Relaxed structures: P63/mmc Ta4AlC3(0001) on P-4m2 AlGaAs2(112) [zincblende (110)]

11 cells of Ta4AlC3(0001) on 2 of AlGaAs2(112), with [5-4-10] along [11-1]; the film is strained by +2.0% and −4.2% in the plane and +1.3% along its normal. The learned potential PET-MAD placed the film on the substrate, for up to three pairs of terminations. DFT then relaxed up to 6 Å on each side of the interface, with the rest of the substrate held and the rest of the film rigid, and the same atoms of each slab alone.

The interface (33 Al, 44 As, 33 C, 22 Ga and 44 Ta atoms), relaxed in r2SCAN+rVV10:
176
Lattice="0 8.0066 0 -11.3021 0 0 0 0 46.08" pbc="T T F"
As -7.258 1.961 6.858
As -1.607 1.961 6.858
As -7.23 5.956 6.867
As -1.579 5.956 6.867
Ga -6.07 3.949 7.543
Ga -0.419 3.949 7.543
Al -6.07 7.971 7.532
Al -0.419 7.971 7.532
Ga -8.463 1.949 9.017
Ga -2.812 1.949 9.017
Al -8.463 5.964 8.991
Al -2.811 5.964 8.991
As -9.878 3.96 9.116
As -4.227 3.96 9.116
As -9.885 7.957 9.102
As -4.234 7.957 9.102
As -7.082 1.963 11.084
As -1.431 1.963 11.084
Al -5.661 3.962 11.112
Al -0.01 3.962 11.112
As -7.097 5.951 11.065
As -1.446 5.951 11.065
Ga -5.672 7.954 11.11
Ga -0.021 7.954 11.11
Al -8.477 1.95 13.092
Al -2.825 1.95 13.092
As -9.889 3.95 13.09
As -4.238 3.95 13.09
Ga -8.477 5.953 13.092
Ga -2.825 5.953 13.092
As -9.889 7.957 13.095
As -4.238 7.957 13.095
As -7.064 1.955 15.092
As -1.413 1.955 15.092
Ga -5.651 3.959 15.094
Ga 0 3.959 15.094
As -7.064 5.963 15.096
As -1.413 5.963 15.096
Al -5.651 7.962 15.094
Al 0 7.962 15.094
Ga -8.477 1.965 17.096
Ga -2.825 1.965 17.096
As -9.889 3.969 17.098
As -4.238 3.969 17.098
Al -8.477 5.968 17.096
Al -2.825 5.968 17.096
As -9.889 7.968 17.094
As -4.238 7.968 17.094
As -7.064 1.974 19.099
As -1.413 1.974 19.099
Al -5.651 3.974 19.097
Al 0 3.974 19.097
As -7.064 5.973 19.095
As -1.413 5.973 19.095
Ga -5.651 7.977 19.097
Ga 0 7.977 19.097
Al -8.477 1.98 21.099
Al -2.825 1.98 21.099
As -9.889 3.979 21.097
As -4.238 3.979 21.097
Ga -8.477 5.983 21.099
Ga -2.825 5.983 21.099
As -9.889 7.987 21.101
As -4.238 7.987 21.101
Al -5.693 0.001 23.088
As -7.106 1.998 23.131
As -1.308 2.01 23.062
Ga -11.228 4.028 23.113
Ga -5.706 4.005 23.055
As -1.436 5.943 23.111
As -7.094 6.006 23.133
Al -0.024 7.933 23.079
Ga -2.806 2.083 24.95
As -4.144 0.038 24.975
Ga -8.593 1.905 25.098
As -4.343 3.964 25.053
Al -2.886 5.961 25.088
As -9.914 7.871 25.056
As -9.885 4.03 25.166
Al -8.314 5.953 25.287
Al -5.364 3.369 27.224
Al -11.173 4.453 27.233
Ga -10.78 0.172 27.282
Ga -4.639 0.436 27.279
As -2.104 2.363 27.335
As -6.734 5.929 27.303
As -1.782 6.192 27.279
As -7.663 1.437 27.359
Ta -4.056 2.142 29.344
Ta -2.046 4.272 29.309
Ta -9.233 0.672 29.414
Ta -0.994 1.376 29.413
Ta -7.189 2.835 29.447
Ta -5.179 5.059 29.39
Ta -8.228 5.738 29.43
Ta -11.299 6.468 29.379
Ta -3.03 7.179 29.397
Ta -6.182 7.897 29.352
Ta -10.244 3.569 29.514
C -10.947 0.163 30.628
C -2.722 0.905 30.591
C -5.813 1.646 30.559
C -8.868 2.345 30.647
C -0.685 3.098 30.592
C -3.765 3.852 30.576
C -6.841 4.58 30.603
C -9.962 5.294 30.634
C -1.687 5.996 30.603
C -4.785 6.759 30.59
C -7.89 7.458 30.598
Ta -4.452 0.462 31.861
Ta -7.524 1.163 31.896
Ta -10.592 1.894 31.914
Ta -2.389 2.631 31.877
Ta -5.477 3.375 31.887
Ta -8.548 4.081 31.908
Ta -0.362 4.795 31.896
Ta -3.434 5.554 31.867
Ta -6.512 6.279 31.901
Ta -9.603 6.977 31.905
Ta -1.378 7.733 31.902
C -9.24 0.707 33.247
C -1.037 1.439 33.235
C -4.111 2.164 33.227
C -7.181 2.887 33.244
C -2.073 4.347 33.237
C -5.14 5.079 33.234
C -8.213 5.802 33.249
C -0.007 6.532 33.24
C -3.088 7.26 33.231
C -6.152 7.988 33.241
C -10.278 3.619 33.25
Ta -10.961 0.243 34.573
Ta -2.741 0.971 34.573
Ta -5.824 1.699 34.573
Ta -8.906 2.427 34.573
Ta -0.686 3.155 34.573
Ta -3.769 3.883 34.573
Ta -6.851 4.611 34.573
Ta -9.934 5.339 34.573
Ta -1.714 6.066 34.573
Ta -4.796 6.794 34.573
Ta -7.879 7.522 34.573
C -4.461 0.502 35.874
C -7.544 1.23 35.874
C -10.626 1.958 35.874
C -2.406 2.686 35.874
C -5.489 3.413 35.874
C -8.571 4.141 35.874
C -0.351 4.869 35.874
C -3.434 5.597 35.874
C -6.516 6.325 35.874
C -9.598 7.053 35.874
C -1.379 7.781 35.874
Ta -6.186 0.04 37.093
Ta -9.268 0.768 37.093
Ta -1.048 1.496 37.093
Ta -4.131 2.224 37.093
Ta -7.213 2.952 37.093
Ta -10.296 3.679 37.093
Ta -2.076 4.407 37.093
Ta -5.158 5.135 37.093
Ta -8.241 5.863 37.093
Ta -0.021 6.591 37.093
Ta -3.103 7.319 37.093
Al -10.981 0.312 39.299
Al -2.761 1.04 39.299
Al -5.843 1.768 39.299
Al -8.926 2.495 39.299
Al -0.706 3.223 39.299
Al -3.788 3.951 39.299
Al -6.871 4.679 39.299
Al -9.953 5.407 39.299
Al -1.734 6.135 39.299
Al -4.816 6.862 39.299
Al -7.898 7.59 39.299

The strained slab of P63/mmc Ta4AlC3(0001) alone (11 Al, 33 C and 44 Ta atoms), relaxed in r2SCAN+rVV10:
88
Lattice="0 8.0066 0 -11.3021 0 0 0 0 23.04" pbc="T T F"
Ta -9.25 0.711 6.603
Ta -1.03 1.439 6.603
Ta -4.113 2.167 6.603
Ta -7.195 2.895 6.603
Ta -10.278 3.623 6.603
Ta -2.058 4.351 6.603
Ta -5.14 5.078 6.603
Ta -8.223 5.806 6.603
Ta -0.003 6.534 6.603
Ta -3.085 7.262 6.603
Ta -6.168 7.99 6.603
C -10.97 0.247 7.765
C -2.751 0.975 7.765
C -5.833 1.703 7.765
C -8.915 2.43 7.765
C -0.696 3.158 7.765
C -3.778 3.886 7.765
C -6.861 4.614 7.765
C -9.943 5.342 7.765
C -1.723 6.07 7.765
C -4.806 6.798 7.765
C -7.888 7.526 7.765
Ta -4.467 0.507 9.07
Ta -7.549 1.235 9.07
Ta -10.632 1.963 9.07
Ta -2.412 2.691 9.07
Ta -5.494 3.419 9.07
Ta -8.577 4.147 9.07
Ta -0.357 4.875 9.07
Ta -3.439 5.602 9.07
Ta -6.522 6.33 9.07
Ta -9.604 7.058 9.07
Ta -1.384 7.786 9.07
C -6.187 0.046 10.423
C -9.269 0.774 10.423
C -1.049 1.502 10.423
C -4.132 2.229 10.423
C -7.214 2.957 10.423
C -10.296 3.685 10.423
C -2.077 4.413 10.423
C -5.159 5.141 10.423
C -8.241 5.869 10.423
C -0.022 6.597 10.423
C -3.104 7.324 10.423
Ta -10.988 0.31 11.749
Ta -2.768 1.038 11.749
Ta -5.85 1.765 11.749
Ta -8.933 2.493 11.749
Ta -0.713 3.221 11.749
Ta -3.796 3.949 11.749
Ta -6.878 4.677 11.749
Ta -9.96 5.405 11.749
Ta -1.741 6.133 11.749
Ta -4.823 6.861 11.749
Ta -7.905 7.588 11.749
C -4.488 0.568 13.049
C -7.57 1.296 13.049
C -10.653 2.024 13.049
C -2.433 2.752 13.049
C -5.516 3.48 13.049
C -8.598 4.207 13.049
C -0.378 4.935 13.049
C -3.461 5.663 13.049
C -6.543 6.391 13.049
C -9.625 7.119 13.049
C -1.406 7.847 13.049
Ta -6.213 0.106 14.268
Ta -9.295 0.834 14.268
Ta -1.075 1.562 14.268
Ta -4.158 2.29 14.268
Ta -7.24 3.018 14.268
Ta -10.322 3.746 14.268
Ta -2.103 4.473 14.268
Ta -5.185 5.201 14.268
Ta -8.268 5.929 14.268
Ta -0.048 6.657 14.268
Ta -3.13 7.385 14.268
Al -11.008 0.378 16.475
Al -2.788 1.106 16.475
Al -5.87 1.834 16.475
Al -8.953 2.561 16.475
Al -0.733 3.289 16.475
Al -3.815 4.017 16.475
Al -6.898 4.745 16.475
Al -9.98 5.473 16.475
Al -1.76 6.201 16.475
Al -4.843 6.929 16.475
Al -7.925 7.657 16.475

The interface (33 Al, 44 As, 33 C, 22 Ga and 44 Ta atoms), relaxed in r2SCAN+rVV10:
176
Lattice="0 8.0066 0 -11.3021 0 0 0 0 46.08" pbc="T T F"
As -7.258 1.961 6.856
As -1.607 1.961 6.856
As -7.23 5.956 6.865
As -1.579 5.956 6.865
Ga -6.07 3.949 7.541
Ga -0.419 3.949 7.541
Al -6.07 7.971 7.53
Al -0.419 7.971 7.53
Ga -8.463 1.949 9.014
Ga -2.812 1.949 9.014
Al -8.463 5.964 8.989
Al -2.811 5.964 8.989
As -9.878 3.96 9.114
As -4.227 3.96 9.114
As -9.885 7.957 9.1
As -4.234 7.957 9.1
As -7.082 1.963 11.081
As -1.431 1.963 11.081
Al -5.661 3.962 11.11
Al -0.01 3.962 11.11
As -7.097 5.951 11.062
As -1.446 5.951 11.062
Ga -5.672 7.954 11.108
Ga -0.021 7.954 11.108
Al -8.477 1.95 13.09
Al -2.825 1.95 13.09
As -9.889 3.95 13.088
As -4.238 3.95 13.088
Ga -8.477 5.953 13.09
Ga -2.825 5.953 13.09
As -9.889 7.957 13.092
As -4.238 7.957 13.092
As -7.064 1.955 15.09
As -1.413 1.955 15.09
Ga -5.651 3.959 15.092
Ga 0 3.959 15.092
As -7.064 5.963 15.094
As -1.413 5.963 15.094
Al -5.651 7.962 15.092
Al 0 7.962 15.092
Ga -8.477 1.965 17.093
Ga -2.825 1.965 17.093
As -9.889 3.969 17.096
As -4.238 3.969 17.096
Al -8.477 5.968 17.093
Al -2.825 5.968 17.093
As -9.889 7.968 17.091
As -4.238 7.968 17.091
As -7.064 1.974 19.097
As -1.413 1.974 19.097
Al -5.651 3.974 19.095
Al 0 3.974 19.095
As -7.064 5.973 19.093
As -1.413 5.973 19.093
Ga -5.651 7.977 19.095
Ga 0 7.977 19.095
Al -8.477 1.98 21.097
Al -2.825 1.98 21.097
As -9.889 3.979 21.095
As -4.238 3.979 21.095
Ga -8.477 5.983 21.097
Ga -2.825 5.983 21.097
As -9.889 7.987 21.099
As -4.238 7.987 21.099
As -7.06 1.98 23.079
As -1.392 1.971 23.106
Ga -11.3 3.998 23.091
Ga -5.663 3.981 23.077
As -7.084 5.974 23.129
As -1.421 5.995 23.106
Al -11.282 7.981 23.115
Al -5.688 7.973 23.066
As -4.23 3.909 25.043
As -9.84 0.038 25.113
Ga -2.829 1.899 25.091
Ga -8.451 2.061 25.074
As -9.869 4.021 25.075
Al -2.893 5.952 25.069
As -4.292 7.954 25.051
Al -8.454 6.028 25.177
Al -0.023 3.896 27.018
As -1.424 5.915 26.973
Ga -5.322 0.214 27.241
As -7.147 2.03 27.193
As -1.603 2.001 27.231
Al -5.427 4.058 27.15
Ga -10.96 7.566 27.218
As -7.034 5.95 27.257
Al -3.773 0.16 29.367
Al -0.447 0.981 29.393
Al -8.516 1.762 29.395
Al -5.54 2.457 29.436
Al -2.54 2.993 29.378
Al -10.615 3.888 29.435
Al -7.714 4.7 29.429
Al -4.529 5.107 29.416
Al -1.588 6.001 29.412
Al -9.813 6.832 29.399
Al -6.644 7.362 29.484
Ta -10.03 0.508 31.606
Ta -6.946 1.191 31.606
Ta -3.89 1.926 31.604
Ta -0.8 2.671 31.597
Ta -9.007 3.402 31.617
Ta -5.963 4.117 31.622
Ta -2.87 4.818 31.598
Ta -11.091 5.587 31.605
Ta -8.022 6.308 31.634
Ta -4.919 6.987 31.618
Ta -1.843 7.761 31.557
C -8.332 0.024 32.834
C -5.242 0.722 32.831
C -2.165 1.462 32.814
C -10.382 2.21 32.829
C -7.301 2.909 32.838
C -4.233 3.64 32.839
C -1.141 4.381 32.825
C -9.373 5.106 32.839
C -6.295 5.828 32.843
C -3.187 6.551 32.819
C -0.118 7.309 32.809
Ta -3.527 0.263 34.106
Ta -0.451 0.996 34.104
Ta -8.67 1.72 34.116
Ta -5.588 2.443 34.119
Ta -2.504 3.18 34.111
Ta -10.728 3.907 34.113
Ta -7.65 4.631 34.123
Ta -4.565 5.357 34.121
Ta -1.479 6.095 34.102
Ta -9.705 6.822 34.115
Ta -6.619 7.541 34.117
C -10.036 0.529 35.451
C -6.953 1.257 35.451
C -3.871 1.985 35.451
C -0.788 2.713 35.451
C -9.008 3.441 35.451
C -5.926 4.168 35.451
C -2.843 4.896 35.451
C -11.063 5.624 35.451
C -7.981 6.352 35.451
C -4.898 7.08 35.451
C -1.816 7.808 35.451
Ta -8.31 0.078 36.785
Ta -5.228 0.806 36.785
Ta -2.145 1.534 36.785
Ta -10.365 2.261 36.785
Ta -7.283 2.989 36.785
Ta -4.2 3.717 36.785
Ta -1.118 4.445 36.785
Ta -9.338 5.173 36.785
Ta -6.255 5.901 36.785
Ta -3.173 6.629 36.785
Ta -0.09 7.357 36.785
C -3.513 0.336 38.082
C -0.431 1.063 38.082
C -8.651 1.791 38.082
C -5.568 2.519 38.082
C -2.486 3.247 38.082
C -10.706 3.975 38.082
C -7.623 4.703 38.082
C -4.541 5.431 38.082
C -1.458 6.159 38.082
C -9.678 6.886 38.082
C -6.596 7.614 38.082
Ta -10.015 0.595 39.305
Ta -6.933 1.323 39.305
Ta -3.85 2.05 39.305
Ta -0.768 2.778 39.305
Ta -8.987 3.506 39.305
Ta -5.905 4.234 39.305
Ta -2.823 4.962 39.305
Ta -11.042 5.69 39.305
Ta -7.96 6.418 39.305
Ta -4.878 7.145 39.305
Ta -1.795 7.873 39.305

The strained slab of P63/mmc Ta4AlC3(0001) alone (11 Al, 33 C and 44 Ta atoms), relaxed in r2SCAN+rVV10:
88
Lattice="0 8.0066 0 -11.3021 0 0 0 0 23.04" pbc="T T F"
Al -3.536 0.221 6.511
Al -0.453 0.948 6.511
Al -8.674 1.677 6.511
Al -5.591 2.405 6.511
Al -2.509 3.132 6.511
Al -10.729 3.859 6.511
Al -7.645 4.588 6.511
Al -4.564 5.316 6.511
Al -1.482 6.043 6.511
Al -9.701 6.772 6.511
Al -6.619 7.499 6.511
Ta -10.048 0.484 8.777
Ta -6.966 1.212 8.777
Ta -3.883 1.94 8.777
Ta -0.801 2.668 8.777
Ta -9.02 3.396 8.777
Ta -5.938 4.124 8.777
Ta -2.856 4.852 8.777
Ta -11.075 5.58 8.777
Ta -7.993 6.307 8.777
Ta -4.91 7.035 8.777
Ta -1.828 7.763 8.777
C -8.327 0.021 9.992
C -5.244 0.749 9.992
C -2.162 1.476 9.992
C -10.382 2.204 9.992
C -7.299 2.932 9.992
C -4.217 3.66 9.992
C -1.134 4.388 9.992
C -9.354 5.116 9.992
C -6.272 5.844 9.992
C -3.189 6.572 9.992
C -0.107 7.3 9.992
Ta -3.528 0.282 11.282
Ta -0.445 1.01 11.282
Ta -8.665 1.737 11.282
Ta -5.582 2.465 11.282
Ta -2.5 3.193 11.282
Ta -10.72 3.921 11.282
Ta -7.638 4.649 11.282
Ta -4.555 5.377 11.282
Ta -1.473 6.105 11.282
Ta -9.692 6.832 11.282
Ta -6.61 7.56 11.282
C -10.028 0.543 12.62
C -6.945 1.271 12.62
C -3.863 1.999 12.62
C -0.78 2.727 12.62
C -9 3.455 12.62
C -5.918 4.183 12.62
C -2.835 4.91 12.62
C -11.055 5.638 12.62
C -7.973 6.366 12.62
C -4.89 7.094 12.62
C -1.808 7.822 12.62
Ta -8.302 0.092 13.954
Ta -5.22 0.82 13.954
Ta -2.137 1.548 13.954
Ta -10.357 2.276 13.954
Ta -7.275 3.003 13.954
Ta -4.192 3.731 13.954
Ta -1.11 4.459 13.954
Ta -9.329 5.187 13.954
Ta -6.247 5.915 13.954
Ta -3.165 6.643 13.954
Ta -0.082 7.371 13.954
C -3.505 0.35 15.251
C -0.423 1.077 15.251
C -8.643 1.805 15.251
C -5.56 2.533 15.251
C -2.478 3.261 15.251
C -10.698 3.989 15.251
C -7.615 4.717 15.251
C -4.533 5.445 15.251
C -1.45 6.173 15.251
C -9.67 6.9 15.251
C -6.588 7.628 15.251
Ta -10.007 0.609 16.474
Ta -6.925 1.337 16.474
Ta -3.842 2.064 16.474
Ta -0.76 2.792 16.474
Ta -8.979 3.52 16.474
Ta -5.897 4.248 16.474
Ta -2.815 4.976 16.474
Ta -11.034 5.704 16.474
Ta -7.952 6.432 16.474
Ta -4.87 7.16 16.474
Ta -1.787 7.887 16.474
